Relaxed structures: Fm-3m LiI(100) on Fm-3m SnF3(100)

2 cells of LiI(100) on 1 of SnF3(100), with [010] along [011]; the film is strained by +2.8% and +2.8% in the plane and −1.6% along its normal. The learned potential PET-MAD placed the film on the substrate, for up to three pairs of terminations. DFT then relaxed up to 6 Å on each side of the interface, with the rest of the substrate held and the rest of the film rigid, and the same atoms of each slab alone.

The interface (30 F, 14 I, 14 Li and 10 Sn atoms), relaxed in r2SCAN+rVV10:
68
Lattice="6.1395 0 0 0 6.1395 0 0 0 53.76" pbc="T T F"
F 6.086 0.199 7.204
F 1.417 4.397 8.824
Sn 3.082 2.627 8.886
F 4.707 4.386 8.86
Sn 6.131 5.793 9.033
F 1.4 1.028 9.495
F 4.718 1.019 9.533
F 3.069 3.047 11.029
F 0.011 5.295 10.955
Sn 0 0 13.059
F 1.667 1.667 13.059
F 4.472 1.667 13.059
Sn 3.07 3.07 13.059
F 1.667 4.472 13.059
F 4.472 4.472 13.059
F 3.07 3.07 15.042
F 0 0 15.417
Sn 0 0 17.4
F 1.402 1.402 17.4
F 4.737 1.402 17.4
Sn 3.07 3.07 17.4
F 1.402 4.737 17.4
F 4.737 4.737 17.4
F 0 0 19.383
F 3.07 3.07 19.758
Sn 0 0 21.741
F 1.667 1.667 21.741
F 4.472 1.667 21.741
Sn 3.07 3.07 21.741
F 1.667 4.472 21.741
F 4.472 4.472 21.741
F 3.041 3.025 23.741
F 0.642 0.547 23.95
F 4.875 4.804 24.74
F 4.771 1.34 25.538
F 1.421 4.682 25.544
Sn 0.017 6.075 25.712
Sn 3.488 3.431 25.892
F 1.232 1.135 26.699
F 5.233 5.138 27.198
Li 1.539 1.433 28.643
I 4.829 1.88 28.927
I 1.988 4.721 28.924
Li 5.044 4.884 29.067
I 1.836 1.723 31.823
Li 4.875 1.795 31.868
Li 1.919 4.752 31.872
I 4.97 4.856 31.883
Li 1.867 1.753 34.786
I 4.937 1.753 34.786
I 1.867 4.822 34.786
Li 4.937 4.822 34.786
I 1.867 1.753 37.722
Li 4.937 1.753 37.722
Li 1.867 4.822 37.722
I 4.937 4.822 37.722
Li 1.867 1.753 40.659
I 4.937 1.753 40.659
I 1.867 4.822 40.659
Li 4.937 4.822 40.659
I 1.868 1.752 43.532
I 4.938 4.822 43.532
Li 4.955 1.767 43.646
Li 1.885 4.837 43.646
Li 1.87 1.762 46.303
Li 4.94 4.831 46.303
I 4.94 1.753 46.539
I 1.871 4.823 46.539

The strained slab of Fm-3m LiI(100) alone (14 I and 14 Li atoms), relaxed in r2SCAN+rVV10:
28
Lattice="6.1395 0 0 0 6.1395 0 0 0 30.72" pbc="T T F"
I 4.948 1.764 6.54
I 1.884 4.828 6.537
Li 1.758 1.916 6.798
Li 4.814 4.866 6.79
Li 4.924 1.748 9.446
Li 1.828 4.829 9.427
I 1.888 1.749 9.559
I 4.96 4.824 9.556
Li 1.877 1.752 12.43
I 4.947 1.752 12.43
I 1.877 4.822 12.43
Li 4.947 4.822 12.43
I 1.877 1.752 15.366
Li 4.947 1.752 15.366
Li 1.877 4.822 15.366
I 4.947 4.822 15.366
Li 1.877 1.752 18.303
I 4.947 1.752 18.303
I 1.877 4.822 18.303
Li 4.947 4.822 18.303
I 1.878 1.752 21.175
I 4.947 4.822 21.175
Li 4.964 1.767 21.29
Li 1.895 4.837 21.29
Li 1.88 1.761 23.947
Li 4.95 4.831 23.947
I 4.95 1.753 24.183
I 1.881 4.823 24.183
